Relaxed structures from a DFT study of Y on Hf's site in HfZrO4 (P21)

They can include metastable forms and reference structures, such as a clean host or a free molecule. Learned potentials proposed many of the starting structures, and made any amorphous part.

A periodic cell (Hf15O64YZr16, net moment 1 μB), relaxed in HSE06:
96
Lattice="-0.0046 0 10.5321 10.0993 0 5.2652 -0.0023 10.1551 5.266" pbc="T T T"
O 2.242 0.777 2.142
Zr 1.161 2.584 2.491
O 2.879 3.282 3.369
O 0.209 1.276 3.901
O 5.205 1.291 3.854
O 0.188 6.335 3.857
O 0.185 3.815 4.056
O 2.813 0.744 4.525
O 7.903 0.739 4.569
O 2.876 5.8 4.555
Hf 3.913 2.631 5.106
Hf 1.186 5.083 5.438
O 2.191 3.269 5.963
O 7.241 3.277 5.959
O 2.226 8.224 6.03
O 4.824 1.274 6.44
O 4.858 6.343 6.47
O 9.865 1.327 6.562
O 4.872 3.82 6.665
O 2.174 0.723 7.128
O 7.197 0.705 7.191
O 2.147 5.74 7.215
O 7.221 5.79 7.187
Zr 1.181 2.553 7.73
Zr 6.252 2.552 7.724
Zr 1.189 7.608 7.731
Zr 6.238 7.605 7.728
Zr 8.929 0.015 8.049
Zr 3.969 10.116 8.019
Zr 3.88 0.029 8.076
Zr 3.861 5.091 8.069
Zr 8.923 5.092 8.064
O 2.879 3.273 8.599
O 7.938 3.253 8.597
O 2.888 8.335 8.62
O 7.88 8.334 8.617
O 0.121 1.311 9.064
O 5.297 1.29 9.097
O 0.172 6.345 9.122
O 5.226 6.364 9.122
O 0.191 3.818 9.324
O 5.248 3.83 9.306
O 0.171 8.884 9.316
O 5.229 8.902 9.327
O 7.937 0.728 9.827
O 2.959 0.798 9.781
O 2.859 5.813 9.833
O 7.907 5.807 9.818
Hf 3.885 2.554 10.342
Hf 8.921 2.546 10.362
Hf 3.854 7.622 10.366
Hf 8.92 7.612 10.368
Hf 6.242 0.003 10.669
Hf 1.167 5.085 10.702
Hf 6.222 5.088 10.7
Hf 1.05 10.131 10.742
Hf 6.226 10.154 10.707
O 2.188 3.257 11.25
O 7.236 3.276 11.232
O 7.223 8.348 11.23
O 2.169 8.368 11.244
O 4.875 1.27 11.717
O 9.907 6.328 11.735
O 4.853 6.351 11.738
O 9.869 1.273 11.754
O 4.875 3.816 11.947
O 9.921 3.801 11.939
O 4.855 8.89 11.94
O 9.877 8.843 11.976
O 7.223 5.803 12.448
O 7.195 0.711 12.457
O 2.166 5.808 12.457
Zr 6.236 2.545 12.988
Zr 1.158 7.631 13.006
Zr 6.227 7.631 12.989
Zr 8.886 0.005 13.343
Zr 3.861 5.09 13.316
Zr 8.917 5.078 13.321
O 7.918 3.266 13.869
O 7.902 8.343 13.876
O 2.834 8.379 13.902
O 5.228 6.357 14.373
O 0.114 8.845 14.522
O 5.252 3.835 14.579
O 5.226 8.901 14.57
O 7.907 5.812 15.081
Hf 8.934 2.536 15.631
Hf 3.871 7.604 15.613
Hf 8.902 7.611 15.607
Y 1.187 10.135 15.947
Hf 6.234 5.091 15.961
O 7.231 8.342 16.495
O 9.902 6.37 17.008
O 9.922 3.851 17.204
O 4.885 8.878 17.185
O 9.882 8.897 17.192

A periodic cell (Hf15O64YZr16, charge +1), relaxed in DD-RSH-CAM:
96
Lattice="-0.0046 0 10.5321 10.0993 0 5.2652 -0.0023 10.1551 5.266" pbc="T T T"
Zr 1.122 2.624 2.469
O 2.836 3.307 3.363
O 0.206 1.251 3.807
O 5.283 1.254 3.845
O 0.16 6.287 3.816
O 0.171 3.785 4.049
O 2.827 0.78 4.434
O 2.824 5.855 4.513
O 7.944 0.725 4.558
Hf 3.869 2.535 5.074
Hf 1.178 5.065 5.425
O 2.225 3.288 5.987
O 7.25 3.263 5.992
O 2.198 8.186 6.053
O 4.882 1.235 6.402
O 4.853 6.316 6.429
O 9.887 1.321 6.542
O 4.881 3.77 6.701
O 7.228 5.814 7.148
O 7.19 0.701 7.197
O 2.229 0.774 7.245
O 2.157 5.728 7.205
Zr 6.226 2.506 7.737
Zr 1.188 2.56 7.727
Zr 1.189 7.576 7.733
Zr 6.224 7.578 7.705
Zr 3.853 5.037 8.046
Zr 8.891 5.071 8.039
Zr 8.921 0.003 8.053
Zr 4 10.113 8.12
O 7.908 3.265 8.597
O 2.837 8.41 8.638
O 7.811 8.36 8.613
O 2.86 3.237 8.703
O 0.128 1.279 9.02
O 4.99 1.261 9.102
O 0.141 6.339 9.103
O 5.189 6.342 9.073
O 0.187 3.809 9.344
O 5.27 3.822 9.331
O 0.169 8.894 9.342
O 5.209 8.882 9.335
O 7.851 0.791 9.777
O 7.873 5.815 9.77
O 2.824 5.853 9.786
Hf 8.867 7.54 10.348
Hf 3.851 7.582 10.346
Hf 8.912 2.526 10.358
Hf 3.943 2.679 10.474
Hf 1.167 5.104 10.693
Hf 6.237 5.091 10.696
Hf 1.183 10.149 10.678
Hf 6.285 10.131 10.682
O 2.835 0.902 10.775
O 7.236 8.333 11.241
O 7.274 3.319 11.256
O 2.239 3.43 11.332
O 2.259 8.437 11.304
O 9.96 1.266 11.674
O 4.877 6.343 11.704
O 9.915 6.309 11.71
O 5.011 1.332 11.75
O 9.928 3.795 11.945
O 4.907 8.845 11.935
O 4.904 3.837 11.962
O 9.857 8.813 11.999
O 2.44 0.87 12.163
O 7.279 0.759 12.423
O 7.258 5.824 12.425
O 2.206 5.912 12.426
Zr 6.275 2.547 13
Zr 1.147 7.627 12.998
Zr 6.264 7.581 13.013
Zr 3.933 10.071 13.17
Zr 3.825 5.083 13.319
Zr 8.924 5.061 13.321
O 7.925 3.287 13.901
O 7.892 8.371 13.897
O 2.738 8.563 14.009
O 5.184 6.34 14.338
O 0.018 8.747 14.472
O 5.21 3.799 14.592
O 5.211 8.887 14.567
O 7.861 5.84 15.053
Hf 8.928 2.518 15.623
Hf 3.851 7.598 15.622
Hf 8.9 7.613 15.611
Hf 6.224 5.043 15.949
Y 1.002 9.983 15.873
Hf 6.222 10.144 15.95
O 7.245 8.389 16.509
O 9.912 6.371 16.987
O 9.929 3.849 17.213
O 4.872 8.888 17.205
O 9.934 8.892 17.18
Zr 8.895 10.128 18.54

A periodic cell (Hf15O64YZr16, charge -1), relaxed in DD-RSH-CAM:
96
Lattice="-0.0046 0 10.5321 10.0993 0 5.2652 -0.0023 10.1551 5.266" pbc="T T T"
O 2.251 0.811 1.965
Zr 1.184 2.529 2.465
Zr 3.862 0.003 2.802
O 2.855 3.297 3.368
O 0.188 1.263 3.844
O 5.217 1.275 3.829
O 0.166 6.318 3.83
O 0.166 3.799 4.082
O 7.881 0.751 4.543
O 2.851 5.818 4.546
O 2.866 0.749 4.578
Hf 3.868 2.53 5.097
Hf 1.183 5.06 5.435
O 2.203 3.279 5.981
O 7.264 3.296 5.983
O 2.232 8.222 6.043
O 4.88 1.272 6.459
O 9.863 1.315 6.522
O 4.874 6.341 6.451
O 4.889 3.805 6.701
O 2.182 0.739 7.183
O 7.228 0.723 7.175
O 2.164 5.757 7.204
O 7.238 5.818 7.176
Zr 1.183 2.531 7.734
Zr 6.249 2.531 7.728
Zr 1.183 7.598 7.727
Zr 6.219 7.614 7.732
Zr 8.933 0.002 8.042
Zr 3.876 0.021 8.074
Zr 3.857 5.068 8.065
Zr 8.913 5.069 8.059
O 2.856 3.297 8.617
O 7.915 3.275 8.615
O 2.841 8.375 8.645
O 7.85 8.362 8.626
O 0.093 1.306 9.035
O 5.288 1.28 9.093
O 0.15 6.342 9.1
O 5.204 6.354 9.097
O 5.225 3.821 9.34
O 0.165 8.885 9.337
O 5.207 8.887 9.348
O 0.169 3.813 9.352
O 7.915 0.744 9.808
O 2.958 0.821 9.756
O 2.837 5.843 9.812
O 7.886 5.826 9.803
Hf 3.877 2.536 10.357
Hf 8.924 2.519 10.364
Hf 3.858 7.615 10.367
Hf 8.911 7.598 10.359
Hf 6.235 0 10.687
Hf 1.175 5.076 10.706
Hf 6.229 5.072 10.703
Hf 1.181 10.145 10.693
Hf 6.229 10.138 10.7
O 7.262 3.3 11.249
O 7.239 8.359 11.248
O 2.216 3.312 11.253
O 2.196 8.367 11.27
O 4.903 1.283 11.714
O 9.935 1.262 11.7
O 4.874 6.347 11.718
O 9.919 6.317 11.713
O 4.9 3.818 11.979
O 9.932 3.792 11.972
O 9.887 8.828 11.989
O 4.876 8.88 11.967
O 7.245 0.754 12.43
O 2.188 5.834 12.449
O 7.243 5.827 12.438
Zr 6.236 2.535 12.999
Zr 1.157 7.626 13.005
Zr 6.234 7.617 12.998
Zr 3.851 5.069 13.329
Zr 8.91 5.066 13.328
O 7.891 3.3 13.89
O 2.815 8.4 13.922
O 7.886 8.363 13.895
O 5.207 6.347 14.356
O 0.089 8.824 14.526
O 5.217 3.81 14.612
O 5.212 8.893 14.599
O 7.882 5.836 15.073
Hf 8.922 2.514 15.631
Hf 3.863 7.598 15.625
Hf 8.908 7.617 15.617
Y 1.2 10.119 15.924
Hf 6.23 5.064 15.965
O 7.246 8.374 16.519
O 9.919 6.362 16.987
O 9.947 3.838 17.231
O 4.878 8.895 17.227
O 9.915 8.889 17.202
Zr 8.9 10.137 18.58

A periodic cell (Hf15O64YZr16, net moment 1 μB), relaxed in DD-RSH-CAM:
96
Lattice="-0.0046 0 10.5321 10.0993 0 5.2652 -0.0023 10.1551 5.266" pbc="T T T"
O 2.263 0.798 2.114
Zr 1.179 2.557 2.488
O 2.866 3.298 3.394
O 5.176 1.289 3.825
O 0.172 6.322 3.835
O 0.207 1.258 3.891
O 0.173 3.799 4.07
O 2.802 0.76 4.542
O 2.857 5.818 4.539
O 7.876 0.761 4.553
Hf 3.926 2.638 5.117
Hf 1.191 5.062 5.434
O 2.217 3.287 5.984
O 7.26 3.298 5.979
O 2.251 8.244 6.05
O 4.839 1.27 6.421
O 4.878 6.336 6.449
O 9.875 1.323 6.55
O 4.891 3.813 6.685
O 2.185 0.741 7.116
O 7.219 0.728 7.175
O 2.171 5.764 7.195
O 7.247 5.817 7.169
Zr 1.187 2.533 7.736
Zr 6.259 2.536 7.728
Zr 1.195 7.596 7.733
Zr 6.243 7.592 7.731
Zr 8.931 0.001 8.044
Zr 3.947 10.108 7.998
Zr 3.866 0.015 8.067
Zr 3.858 5.08 8.068
Zr 8.922 5.075 8.061
O 2.858 3.299 8.616
O 7.919 3.272 8.613
O 2.861 8.364 8.637
O 7.854 8.361 8.634
O 0.104 1.304 9.053
O 5.278 1.278 9.071
O 0.154 6.334 9.096
O 5.208 6.359 9.099
O 0.173 3.81 9.345
O 5.231 3.822 9.327
O 0.146 8.873 9.34
O 5.2 8.903 9.34
O 2.941 0.823 9.752
O 7.924 0.751 9.807
O 2.84 5.837 9.813
O 7.888 5.824 9.797
Hf 3.879 2.543 10.347
Hf 8.922 2.534 10.366
Hf 3.845 7.613 10.366
Hf 8.911 7.595 10.371
Hf 1.172 5.074 10.7
Hf 6.228 5.075 10.7
Hf 6.222 10.14 10.704
Hf 1.035 10.108 10.758
O 7.258 3.295 11.248
O 7.239 8.37 11.244
O 2.21 3.29 11.266
O 2.181 8.387 11.262
O 4.9 1.26 11.689
O 9.876 1.263 11.746
O 4.87 6.344 11.714
O 9.928 6.318 11.711
O 4.895 3.807 11.971
O 9.943 3.789 11.962
O 9.893 8.83 11.995
O 4.869 8.882 11.96
O 7.215 0.732 12.439
O 2.19 5.833 12.443
O 7.248 5.829 12.43
Zr 6.241 2.531 12.99
Zr 1.161 7.616 13.013
Zr 6.229 7.619 12.989
Zr 3.859 5.078 13.311
Zr 8.915 5.062 13.314
O 7.897 3.289 13.882
O 2.81 8.4 13.919
O 7.877 8.37 13.889
O 5.211 6.35 14.347
O 0.092 8.83 14.539
O 5.241 3.837 14.602
O 5.204 8.896 14.589
O 7.889 5.83 15.059
Hf 8.927 2.524 15.633
Hf 3.869 7.589 15.612
Hf 8.894 7.591 15.604
Y 1.196 10.126 15.945
Hf 6.25 10.143 15.927
Hf 6.246 5.084 15.959
O 7.251 8.36 16.51
O 9.921 6.363 16.988
O 9.944 3.842 17.228
O 4.904 8.872 17.205
O 9.892 8.888 17.217
Zr 8.875 10.15 18.617
